Relaxed structures from a DFT study of SiBr4 adsorbed on Si-terminated HfSi(210) (axes b < c < a)

They can include metastable forms and reference structures, such as a clean host or a free molecule. Learned potentials proposed many of the starting structures, and made any amorphous part.

A slab (Br4Hf24Si25), relaxed in rev-vdW-DF2 with the first 20 atoms held:
53
Lattice="11.48 0 0 -4.7718 9.3161 0 0 0 25" pbc="T T F"
Si 0.788 1.233 6
Si 4.815 4.577 6
Si -1.598 5.891 6
Si 2.429 9.235 6
Hf 9.566 1.217 6.156
Hf 3.223 2.393 6.156
Hf 7.18 5.875 6.156
Hf 0.837 7.051 6.156
Hf 6.514 2.595 6.669
Hf 0.172 3.771 6.669
Hf 4.129 7.253 6.669
Hf -2.214 8.428 6.669
Si 4.923 0.411 6.825
Si 8.95 3.754 6.825
Si 2.537 5.069 6.825
Si 6.564 8.412 6.825
Si 2.329 3.303 8.543
Si 7.395 4.618 8.543
Si -0.057 7.961 8.543
Si 5.009 9.276 8.543
Hf 2.301 9.274 8.744
Hf 0.738 1.106 8.764
Hf 4.685 4.615 8.758
Hf -1.647 5.765 8.757
Hf 4.032 1.336 9.243
Hf 9.175 2.482 9.238
Hf 1.643 5.998 9.24
Hf 6.791 7.141 9.246
Si 0.077 3.757 9.347
Si -2.309 8.415 9.349
Si 6.449 2.527 9.37
Si 4.066 7.192 9.361
Hf 2.235 3.339 11.181
Hf 7.366 4.532 11.178
Hf -0.152 7.99 11.177
Hf 4.976 9.186 11.238
Si 4.945 3.321 11.348
Si -2.528 6.729 11.348
Si 2.552 7.979 11.321
Si -0.149 2.079 11.355
Hf 1.585 0.079 11.626
Hf -0.79 4.747 11.623
Hf 4.349 5.894 11.622
Hf 6.738 1.243 11.691
Si 3.959 1.194 12.045
Si 9.04 2.575 12.013
Si 6.669 7.165 12.038
Si 1.606 5.856 12.063
Br 5.07 8.896 14.385
Br 6.409 0.955 14.488
Si 8.437 0.888 15.59
Br 9.237 2.94 15.845
Br 3.289 9.276 17.572

A slab (Br4Hf24Si25), relaxed in rev-vdW-DF2 with the first 20 atoms held:
53
Lattice="11.48 0 0 -4.7718 9.3161 0 0 0 25" pbc="T T F"
Si 0.788 1.233 6
Si 4.815 4.577 6
Si -1.598 5.891 6
Si 2.429 9.235 6
Hf 9.566 1.217 6.156
Hf 3.223 2.393 6.156
Hf 7.18 5.875 6.156
Hf 0.837 7.051 6.156
Hf 6.514 2.595 6.669
Hf 0.172 3.771 6.669
Hf 4.129 7.253 6.669
Hf -2.214 8.428 6.669
Si 4.923 0.411 6.825
Si 8.95 3.754 6.825
Si 2.537 5.069 6.825
Si 6.564 8.412 6.825
Si 2.329 3.303 8.543
Si 7.395 4.618 8.543
Si -0.057 7.961 8.543
Si 5.009 9.276 8.543
Hf 4.684 4.615 8.75
Hf 0.739 1.107 8.766
Hf -1.646 5.766 8.754
Hf 2.298 9.273 8.755
Hf 4.027 1.339 9.239
Hf 9.179 2.489 9.249
Hf 1.64 5.997 9.23
Hf 6.793 7.144 9.25
Si 6.449 2.527 9.353
Si 0.076 3.757 9.366
Si 4.064 7.187 9.35
Si -2.302 8.414 9.358
Hf 2.239 3.331 11.175
Hf 7.364 4.527 11.183
Hf -0.151 7.987 11.23
Hf 4.984 9.182 11.187
Si 4.949 3.331 11.348
Si -2.542 6.726 11.325
Si -0.152 2.073 11.351
Si 2.566 7.977 11.352
Hf 1.581 0.086 11.628
Hf 6.731 1.242 11.62
Hf 4.36 5.904 11.616
Hf -0.796 4.742 11.695
Si 3.972 1.225 12.036
Si 9.022 2.517 12.047
Si 1.631 5.834 12.012
Si 6.657 7.199 12.069
Br -0.334 8.229 14.405
Br -1.227 4.639 14.489
Si -0.102 6.322 15.6
Br 2.031 5.773 15.852
Br -1.074 6.55 17.584

A slab (Br4Hf24Si25), relaxed in rev-vdW-DF2 with the first 20 atoms held:
53
Lattice="11.48 0 0 -4.7718 9.3161 0 0 0 25" pbc="T T F"
Si 0.788 1.233 6
Si 4.815 4.577 6
Si -1.598 5.891 6
Si 2.429 9.235 6
Hf 9.566 1.217 6.156
Hf 3.223 2.393 6.156
Hf 7.18 5.875 6.156
Hf 0.837 7.051 6.156
Hf 6.514 2.595 6.669
Hf 0.172 3.771 6.669
Hf 4.129 7.253 6.669
Hf -2.214 8.428 6.669
Si 4.923 0.411 6.825
Si 8.95 3.754 6.825
Si 2.537 5.069 6.825
Si 6.564 8.412 6.825
Si 2.329 3.303 8.543
Si 7.395 4.618 8.543
Si -0.057 7.961 8.543
Si 5.009 9.276 8.543
Hf 4.685 4.614 8.748
Hf 0.739 1.107 8.759
Hf -1.645 5.764 8.761
Hf 2.298 9.272 8.754
Hf 4.025 1.342 9.223
Hf 1.642 5.997 9.241
Hf 6.794 7.147 9.242
Si 6.452 2.526 9.349
Hf 9.179 2.483 9.252
Si 0.079 3.755 9.352
Si 4.063 7.185 9.352
Si -2.306 8.415 9.373
Hf 2.246 3.323 11.172
Hf 7.373 4.525 11.185
Hf -0.156 7.997 11.246
Hf 4.987 9.182 11.189
Si -0.148 2.072 11.348
Si 4.959 3.329 11.339
Si -2.546 6.73 11.332
Si 2.565 7.981 11.353
Hf 6.75 1.248 11.617
Hf -0.797 4.738 11.627
Hf 4.354 5.899 11.616
Hf 1.595 0.094 11.698
Si 3.999 1.226 12
Si 1.635 5.812 12.033
Si 6.641 7.175 12.028
Si 9.043 2.544 12.074
Br -0.182 7.491 14.22
Br 1.369 0.052 14.56
Si -1.315 9.047 15.499
Br 4.544 1.668 15.658
Br -1.689 8.227 17.534

A slab (Br4Hf24Si25), relaxed in rev-vdW-DF2 with the first 20 atoms held:
53
Lattice="11.48 0 0 -4.7718 9.3161 0 0 0 25" pbc="T T F"
Si 0.788 1.233 6
Si 4.815 4.577 6
Si -1.598 5.891 6
Si 2.429 9.235 6
Hf 9.566 1.217 6.156
Hf 3.223 2.393 6.156
Hf 7.18 5.875 6.156
Hf 0.837 7.051 6.156
Hf 6.514 2.595 6.669
Hf 0.172 3.771 6.669
Hf 4.129 7.253 6.669
Hf -2.214 8.428 6.669
Si 4.923 0.411 6.825
Si 8.95 3.754 6.825
Si 2.537 5.069 6.825
Si 6.564 8.412 6.825
Si 2.329 3.303 8.543
Si 7.395 4.618 8.543
Si -0.057 7.961 8.543
Si 5.009 9.276 8.543
Hf 0.737 1.11 8.758
Hf 4.684 4.615 8.754
Hf -1.649 5.769 8.762
Hf 2.297 9.273 8.753
Hf 4.032 1.342 9.224
Hf 1.643 6 9.232
Hf 9.17 2.482 9.252
Si 0.073 3.76 9.347
Hf 6.792 7.147 9.252
Si 6.449 2.528 9.376
Si 4.064 7.188 9.352
Si -2.304 8.418 9.354
Hf 2.236 3.329 11.167
Hf 7.364 4.54 11.189
Hf -0.16 7.998 11.241
Hf 4.98 9.19 11.187
Si -0.155 2.081 11.348
Si 4.948 3.33 11.345
Si 2.557 7.982 11.342
Si -2.546 6.738 11.352
Hf 1.576 0.091 11.62
Hf -0.797 4.747 11.623
Hf 4.357 5.906 11.619
Hf 6.737 1.248 11.708
Si 3.953 1.225 11.996
Si 1.632 5.817 12.014
Si 9.046 2.567 12.057
Si 6.648 7.207 12.071
Br -0.125 7.626 14.304
Br 6.877 1.235 14.546
Si 5.067 0.181 15.539
Br 3.35 1.586 15.679
Br 0.965 8.902 17.574

A slab (Br4Hf24Si25), relaxed in rev-vdW-DF2 with the first 20 atoms held:
53
Lattice="11.48 0 0 -4.7718 9.3161 0 0 0 25" pbc="T T F"
Si 0.788 1.233 6
Si 4.815 4.577 6
Si -1.598 5.891 6
Si 2.429 9.235 6
Hf 9.566 1.217 6.156
Hf 3.223 2.393 6.156
Hf 7.18 5.875 6.156
Hf 0.837 7.051 6.156
Hf 6.514 2.595 6.669
Hf 0.172 3.771 6.669
Hf 4.129 7.253 6.669
Hf -2.214 8.428 6.669
Si 4.923 0.411 6.825
Si 8.95 3.754 6.825
Si 2.537 5.069 6.825
Si 6.564 8.412 6.825
Si 2.329 3.303 8.543
Si 7.395 4.618 8.543
Si -0.057 7.961 8.543
Si 5.009 9.276 8.543
Hf 4.685 4.614 8.748
Hf 0.739 1.107 8.759
Hf -1.645 5.764 8.761
Hf 2.298 9.272 8.754
Hf 4.025 1.342 9.224
Hf 1.642 5.997 9.241
Hf 6.794 7.147 9.242
Si 6.452 2.526 9.349
Hf 9.179 2.483 9.252
Si 0.079 3.755 9.352
Si 4.063 7.185 9.351
Si -2.305 8.415 9.373
Hf 2.246 3.322 11.172
Hf 7.374 4.525 11.185
Hf -0.156 7.996 11.246
Hf 4.987 9.182 11.189
Si -0.148 2.072 11.349
Si 4.959 3.328 11.339
Si -2.546 6.73 11.331
Si 2.566 7.981 11.353
Hf 6.75 1.248 11.617
Hf -0.797 4.738 11.627
Hf 4.355 5.899 11.616
Hf 1.596 0.094 11.698
Si 4 1.225 12.001
Si 1.636 5.811 12.032
Si 6.642 7.175 12.028
Si 9.044 2.545 12.073
Br -0.182 7.481 14.21
Br 1.37 0.049 14.56
Si -1.312 9.038 15.495
Br 4.55 1.658 15.66
Br -1.69 8.212 17.527
